Relaxed structures: Si0.125Ge0.875/Ge0.9375Sn0.0625 on Ge(001)

Each layer is strained to the substrate's lattice, and an alloy is one quasirandom cell.

A superlattice of the two layers (Ge87Si7Sn2), relaxed in r2SCAN:
96
Lattice="7.9903 0 0 0 7.9903 0 0 0 34.0606" pbc="T T T"
Ge 3.997 3.998 0.648
Ge 0 4 0.679
Si 0.025 7.988 0.713
Ge 3.972 7.989 0.684
Si 1.98 0.001 2.061
Ge 6.013 0.001 2.066
Ge 2.007 3.996 2.076
Ge 5.985 3.996 2.08
Ge 2.024 1.968 3.471
Ge 5.967 1.994 3.496
Ge 1.995 6.024 3.458
Ge 5.995 5.997 3.485
Ge 0.005 1.994 4.878
Si 3.991 1.99 4.874
Ge 0.005 5.996 4.895
Ge 3.99 6.001 4.881
Ge 0.001 0.009 6.304
Ge 3.995 0.03 6.272
Ge 0.005 3.986 6.298
Ge 3.991 3.966 6.267
Ge 2.007 0.01 7.702
Ge 5.984 0.01 7.703
Ge 2.003 3.984 7.708
Ge 5.988 3.983 7.708
Ge 2.023 1.993 9.137
Ge 5.969 1.988 9.145
Ge 2 5.996 9.106
Ge 5.993 6 9.113
Ge 0.006 1.966 10.542
Si 3.991 1.992 10.519
Ge 0.006 6.023 10.542
Ge 3.992 5.996 10.519
Si 0.028 0.005 11.943
Ge 3.967 0.029 11.915
Ge 0.001 3.989 11.928
Ge 3.994 3.965 11.896
Si 1.98 0.01 13.298
Ge 6.013 0.01 13.293
Ge 2.007 3.984 13.328
Ge 5.983 3.984 13.326
Ge 2.019 1.961 14.727
Ge 5.97 1.985 14.745
Ge 1.999 6.028 14.689
Ge 5.989 6.003 14.708
Ge 0 1.986 16.137
Si 3.993 1.981 16.122
Ge 0.001 6.003 16.117
Ge 3.992 6.009 16.116
Ge 3.996 0.023 17.529
Ge 3.997 3.972 17.485
Ge 7.986 3.999 17.527
Ge 7.988 7.985 17.56
Ge 2.009 3.995 18.91
Ge 5.98 3.995 18.943
Ge 2.006 -0.001 18.965
Ge 5.983 -0.001 18.97
Ge 2.006 2.025 20.344
Ge 5.981 2.004 20.379
Ge 2.006 5.964 20.354
Ge 5.98 5.986 20.388
Ge 0.017 2.019 21.753
Ge 3.975 2.018 21.8
Ge 0.016 5.969 21.786
Ge 3.974 5.97 21.807
Ge 0.079 0.022 23.139
Ge 3.906 0.001 23.182
Ge 0 3.969 23.228
Ge 3.993 3.991 23.269
Ge 1.973 0.022 24.662
Sn 6.006 0.017 24.681
Ge 1.977 3.978 24.674
Ge 6.012 3.968 24.684
Ge 1.994 2.003 26.142
Ge 6.087 5.896 26.143
Ge 1.914 5.995 26.052
Ge 5.988 2.084 26.233
Ge 0.017 2.019 27.608
Ge 3.973 2.027 27.626
Ge 0.027 5.972 27.598
Sn 3.977 5.975 27.608
Ge 0.003 0.002 29.01
Ge 3.996 0.09 29.098
Ge 0.027 3.995 29.055
Ge 3.973 3.916 29.158
Ge 1.977 0.02 30.476
Ge 6.016 0.021 30.473
Ge 1.97 3.978 30.538
Ge 6.023 3.979 30.504
Ge 1.966 1.981 31.938
Ge 6.028 1.985 31.931
Ge 1.988 6.011 31.903
Ge 6.005 6.01 31.897
Ge 3.995 1.986 33.309
Ge 3.995 6.006 33.304
Ge 0.003 1.959 33.386
Ge 0.003 6.034 33.351
